Relaxed point defects in MgSc8S14Se2H6 (C2)

Each is one defect in a periodic cell, named by the atoms that it adds and removes. Nearby atoms may have rearranged, and its site needn't be the most stable one. Unless it was free, the lattice is the bulk crystal's, which may come from another functional.

One H vacancy (H11Mg2S28Sc16Se4, charge -1), loosely relaxed in r2SCAN:
61
Lattice="0 10.6148 0 10.8885 0 0.028 -0.1803 0 -10.9008" pbc="T T T"
Mg 5.247 5.385 -10.857
S 9.573 6.724 -9.756
S 4.089 1.417 -9.676
Sc 9.382 4.085 -9.698
S 1.029 4.238 -9.631
Sc 4.014 9.387 -9.625
S 6.558 9.513 -9.577
S 9.318 1.505 -9.48
Sc 6.742 1.438 -9.435
S 6.762 4.044 -9.442
Sc 1.356 6.763 -9.439
S 3.896 6.835 -9.367
S 1.35 9.352 -9.447
H 8.809 7.638 -9.126
H 3.577 2.3 -8.816
H 1.735 2.362 -7.41
H 7.116 7.698 -7.361
S 9.216 4.027 -7.034
S 3.753 9.334 -6.968
Sc 9.335 1.375 -6.894
Se 6.722 1.461 -6.822
Sc 6.554 4.089 -6.798
Se 1.21 6.748 -6.832
Sc 1.1 9.371 -6.825
S 1.092 1.436 -6.675
S 4.06 4.198 -6.682
S 9.49 9.534 -6.687
Sc 3.857 6.679 -6.65
S 6.497 6.749 -6.64
H 10.049 4.894 -6.425
H 4.35 10.217 -6.136
H 0.606 4.878 -4.443
S 1.132 9.573 -4.276
H 5.99 10.246 -4.295
S 9.606 1.455 -4.246
S 6.664 4.21 -4.246
Se 3.994 1.488 -4.066
Sc 4.162 4.2 -4.116
S 4.105 6.726 -4.146
Se 9.344 6.786 -4.111
Sc 9.537 9.399 -4.123
Sc 1.381 1.398 -4.014
Sc 6.627 6.687 -3.986
S 1.481 4.024 -3.871
S 6.889 9.337 -3.843
H 8.821 2.393 -3.701
H 2.103 7.255 -2.138
H 7.511 2.292 -1.767
Sc 4.006 1.502 -1.454
Sc 9.442 6.742 -1.521
S 9.424 9.347 -1.469
S 1.435 1.501 -1.436
S 3.957 4.066 -1.436
S 6.874 6.806 -1.389
S 9.667 4.211 -1.281
S 6.673 1.41 -1.195
Sc 1.322 4.083 -1.209
S 1.245 6.706 -1.241
Sc 6.815 9.371 -1.174
S 4.292 9.61 -1.188
Mg 0.033 0.02 -0.022

S in place of one Sc atom (H12Mg2S29Sc15Se4, charge +3), loosely relaxed in r2SCAN:
62
Lattice="0 10.6148 0 10.8885 0 0.028 -0.1803 0 -10.9008" pbc="T T T"
Mg 5.266 5.501 -10.839
S 0.607 4.354 -10.197
Sc 3.985 9.314 -9.699
S 4.064 1.317 -9.623
S 9.435 6.757 -9.597
S 6.523 9.434 -9.584
Sc 1.212 6.947 -9.524
S 1.328 9.434 -9.484
Sc 6.695 1.305 -9.372
S 9.266 1.555 -9.408
S 6.603 3.987 -9.365
S 3.772 6.733 -9.353
Sc 9.059 4.091 -9.346
H 8.773 7.76 -8.992
H 3.408 2.046 -8.712
H 1.433 2.406 -7.454
H 7.289 7.461 -7.323
S 3.77 9.324 -7.04
Se 1.22 6.721 -6.907
Sc 9.322 1.218 -6.839
Sc 6.613 4.029 -6.806
S 9.231 3.963 -6.815
Sc 1.108 9.372 -6.844
S 1.058 1.402 -6.658
Se 6.702 1.418 -6.745
Sc 3.822 6.767 -6.738
S 9.498 9.395 -6.668
S 6.492 6.658 -6.585
S 4.073 4.079 -6.499
H 9.997 5 -6.394
H 4.597 10.164 -6.385
H 6.344 10.148 -4.681
S 4.411 3.775 -4.436
S 1.239 9.643 -4.3
S 9.539 1.296 -4.205
Se 4.059 1.568 -4.154
S 1.315 4.089 -4.157
S 6.458 4.082 -4.187
H 0.022 4.544 -4.12
S 4.07 6.885 -4.127
H 4.025 8.228 -4.072
Sc 9.642 9.26 -4.126
Sc 1.237 1.488 -4.004
Se 9.327 6.585 -3.956
Sc 6.681 6.766 -3.924
S 7 9.32 -3.857
H 8.589 1.981 -3.574
H 1.937 7.8 -1.996
Sc 1.782 4.248 -1.691
H 7.504 2.363 -1.585
S 1.487 1.662 -1.478
S 9.467 9.419 -1.463
S 4.168 4.028 -1.377
S 6.932 6.83 -1.369
Sc 9.507 6.932 -1.352
Sc 4.029 1.525 -1.334
S 1.299 6.845 -1.3
S 4.302 9.635 -1.283
Sc 6.826 9.411 -1.171
S 6.676 1.412 -1.126
S 10.182 4.347 -0.805
Mg 0.045 0.182 -0.041

S in place of one Sc atom (H12Mg2S29Sc15Se4, charge +2, atomic moments summing to 0.7 μB), loosely relaxed in r2SCAN:
62
Lattice="0 10.6148 0 10.8885 0 0.028 -0.1803 0 -10.9008" pbc="T T T"
Mg 5.224 5.484 -10.858
S 0.629 4.347 -10.242
S 4.09 1.341 -9.632
S 9.458 6.751 -9.641
Sc 1.239 6.934 -9.564
Sc 4.006 9.348 -9.602
S 1.323 9.413 -9.468
S 6.544 9.458 -9.499
S 9.288 1.553 -9.43
S 6.639 4.026 -9.409
Sc 9.087 4.082 -9.387
Sc 6.712 1.341 -9.339
S 3.791 6.762 -9.319
H 8.788 7.734 -9.004
H 3.52 2.135 -8.726
H 1.688 2.216 -7.452
H 7.071 7.703 -7.35
S 3.686 9.323 -6.957
Sc 9.346 1.285 -6.852
S 9.301 4.031 -6.857
Se 1.167 6.643 -6.949
Sc 6.666 4.148 -6.844
Sc 1.028 9.297 -6.826
S 1.073 1.321 -6.661
Se 6.746 1.539 -6.728
Sc 3.786 6.769 -6.681
S 9.425 9.448 -6.683
S 4.136 4.161 -6.602
H 10.189 5.045 -6.645
S 6.459 6.771 -6.593
H 4.223 10.17 -6.035
S 4.529 3.877 -4.565
S 6.549 4.248 -4.257
S 1.125 9.499 -4.289
H 5.988 10.259 -4.274
S 9.612 1.346 -4.219
S 1.403 3.983 -4.204
H 0.085 4.325 -4.242
Se 4.028 1.214 -4.067
S 4.012 6.981 -4.082
Sc 9.539 9.328 -4.135
Sc 1.386 1.349 -4.005
Se 9.279 6.664 -3.992
H 3.877 8.31 -3.999
Sc 6.627 6.848 -3.904
S 6.908 9.39 -3.775
H 8.695 2.132 -3.654
H 1.957 7.768 -2.031
H 7.521 2.207 -1.724
Sc 1.813 4.18 -1.736
S 1.499 1.611 -1.465
Sc 4.049 1.436 -1.411
S 4.189 3.972 -1.413
Sc 9.523 6.928 -1.4
S 9.457 9.414 -1.447
S 1.322 6.808 -1.339
S 6.947 6.796 -1.343
S 4.302 9.538 -1.166
S 6.693 1.36 -1.089
Sc 6.824 9.362 -1.1
S 10.202 4.339 -0.85
Mg 0.055 0.158 -0.038

Se in place of one Mg atom (H12MgS28Sc16Se5, charge +1, atomic moments summing to 0.7 μB), loosely relaxed in r2SCAN:
62
Lattice="0 10.6148 0 10.8885 0 0.028 -0.1803 0 -10.9008" pbc="T T T"
Mg 5.275 5.36 -10.877
Se 10.477 10.388 -10.646
S 4.017 1.404 -9.714
Sc 9.392 4.065 -9.709
S 9.508 6.673 -9.69
Sc 4.005 9.386 -9.675
S 1.041 4.161 -9.648
S 6.497 9.502 -9.575
S 3.831 6.827 -9.453
Sc 6.628 1.436 -9.398
S 9.229 1.466 -9.4
S 6.772 4.022 -9.438
Sc 1.273 6.633 -9.408
S 1.262 9.281 -9.427
H 3.451 2.282 -8.876
H 8.696 7.439 -8.945
H 1.601 2.324 -7.568
H 7.173 7.777 -7.319
S 9.255 3.994 -7.049
S 3.711 9.357 -7.046
Sc 3.887 6.707 -6.869
Sc 9.308 1.368 -6.79
Se 6.7 1.487 -6.789
Sc 6.598 4.128 -6.804
Se 1.254 6.751 -6.799
S 1.065 1.429 -6.713
S 4.107 4.264 -6.667
S 6.537 6.797 -6.653
Sc 1.088 9.382 -6.742
S 9.479 9.512 -6.651
H 10.171 4.815 -6.503
H 4.431 10.278 -6.367
H 0.822 4.964 -4.639
S 6.692 4.272 -4.252
H 6.145 10.295 -4.35
S 9.646 1.47 -4.186
S 4.2 6.778 -4.234
S 1.177 9.608 -4.248
Sc 1.443 1.474 -4.057
Se 4.066 1.476 -4.12
Sc 4.198 4.113 -4.113
Sc 9.584 9.439 -4.141
Sc 6.838 6.72 -4.004
Se 9.461 6.821 -4.036
S 1.541 4.091 -3.916
S 6.969 9.372 -3.802
H 8.832 2.408 -3.679
H 3.503 7.659 -3.495
H 1.881 7.625 -1.834
H 7.558 2.231 -1.74
S 1.517 1.585 -1.558
Sc 4.017 1.523 -1.501
S 3.995 4.09 -1.48
Sc 9.417 6.641 -1.439
S 6.862 6.813 -1.414
S 9.41 9.296 -1.397
Sc 1.371 4.066 -1.265
S 9.684 4.166 -1.286
S 6.682 1.39 -1.156
S 1.179 6.702 -1.157
Sc 6.714 9.369 -1.166
S 4.228 9.58 -1.243

Se in place of one Mg atom (H12MgS28Sc16Se5, charge -1, atomic moments summing to 0.7 μB), loosely relaxed in r2SCAN:
62
Lattice="0 10.6148 0 10.8885 0 0.028 -0.1803 0 -10.9008" pbc="T T T"
Se 0.074 9.611 -10.617
S 4.247 1.436 -9.657
Sc 9.365 4.088 -9.725
S 0.951 4.583 -9.737
S 9.335 6.697 -9.734
Sc 1.03 7.192 -9.557
Sc 4.231 9.408 -9.606
S 6.712 9.466 -9.613
Sc 6.887 1.433 -9.451
S 6.732 4.045 -9.497
S 3.75 6.885 -9.547
H 8.382 7.641 -9.479
S 9.385 1.594 -9.359
S 1.707 9.707 -9.082
H 3.726 2.202 -8.696
H 7.003 7.602 -7.554
H 2.096 2.29 -7.002
S 9.175 4.106 -7.025
Sc 3.752 6.604 -7.014
Sc 6.52 4.042 -6.887
Se 1.154 6.815 -6.896
S 3.873 9.274 -6.941
Se 6.744 1.429 -6.825
Sc 9.37 1.504 -6.847
S 3.99 4.134 -6.749
S 6.422 6.699 -6.738
S 9.646 9.66 -6.57
S 1.154 1.455 -6.514
Sc 1.228 9.402 -6.517
H 9.689 5.058 -6.211
H 4.783 9.784 -6.097
H 0.8 4.768 -4.814
H 6.042 10.314 -4.351
S 6.579 4.262 -4.337
S 4.092 6.698 -4.349
S 9.638 1.448 -4.153
Sc 4.108 4.042 -4.168
Se 9.352 6.769 -4.152
Sc 6.735 6.705 -4.071
Se 4.041 1.418 -4.042
Sc 9.563 9.409 -4.046
S 1.219 9.471 -4.018
Sc 1.405 1.371 -3.87
S 1.468 4.026 -3.926
S 6.889 9.347 -3.911
H 3.267 7.534 -3.695
H 9.243 2.361 -3.23
H 1.4 7.733 -2.256
H 7.625 2.261 -1.689
S 3.943 4.138 -1.53
Sc 9.349 6.648 -1.519
S 6.774 6.79 -1.496
S 9.312 9.244 -1.524
Sc 3.987 1.579 -1.411
S 1.498 1.654 -1.408
Sc 1.3 4.141 -1.267
S 9.606 4.142 -1.34
S 1.129 6.8 -1.316
S 6.702 1.404 -1.205
Sc 6.795 9.369 -1.247
S 4.287 9.653 -1.158
Mg 5.377 5.39 0.002

H in place of one Sc atom (H13Mg2S28Sc15Se4, charge -1, atomic moments summing to 0.6 μB), relaxed in r2SCAN:
62
Lattice="0 10.6148 0 10.8885 0 0.028 -0.1803 0 -10.9008" pbc="T T T"
Mg -0.134 0.064 -10.874
S 4.087 1.445 -9.69
Sc 9.424 4.123 -9.652
Sc 4.02 9.413 -9.657
S 6.541 9.554 -9.65
S 1.075 4.248 -9.58
S 9.573 6.763 -9.638
Sc 6.739 1.445 -9.456
S 9.323 1.549 -9.454
S 6.778 4.072 -9.491
Sc 1.338 6.783 -9.405
S 3.898 6.842 -9.437
S 1.356 9.382 -9.406
H 3.527 2.315 -8.827
H 8.928 7.626 -8.827
H 6.694 7.17 -8
H 1.715 2.414 -7.333
S 9.186 4.056 -7.009
S 3.776 9.358 -6.998
Sc 9.302 1.402 -6.88
Sc 6.519 4.181 -6.911
Se 6.687 1.524 -6.833
Sc 3.957 6.696 -6.79
Se 1.267 6.786 -6.799
Sc 1.114 9.417 -6.78
S 4.027 4.204 -6.676
S 6.559 6.778 -6.715
S 9.504 9.574 -6.659
S 1.058 1.471 -6.63
H 9.929 4.939 -6.312
H 4.603 10.1 -6.236
H 0.543 4.91 -4.342
H 6.63 0.035 -4.23
S 9.576 1.514 -4.227
S 6.682 4.117 -4.25
S 4.021 6.821 -4.184
S 1.088 9.586 -4.218
Se 3.956 1.555 -4.078
Sc 4.1 4.217 -4.122
Se 9.545 6.805 -4.066
H 2.676 6.908 -4.147
Sc 9.438 9.482 -4.091
Sc 1.352 1.423 -3.968
H 6.961 5.383 -3.866
S 6.857 9.356 -3.922
S 1.46 4.053 -3.836
H 8.741 2.422 -3.683
H 7.43 2.383 -1.776
H 2.176 7.559 -1.767
Sc 4.011 1.524 -1.458
S 3.993 4.113 -1.46
S 6.962 6.853 -1.453
S 1.436 1.553 -1.397
Sc 9.426 6.859 -1.384
S 9.431 9.431 -1.436
Sc 6.794 9.356 -1.297
S 6.665 1.433 -1.209
Sc 1.381 4.127 -1.157
S 9.737 4.325 -1.219
S 1.259 6.765 -1.177
S 4.247 9.633 -1.228
Mg 5.512 5.462 -0.048
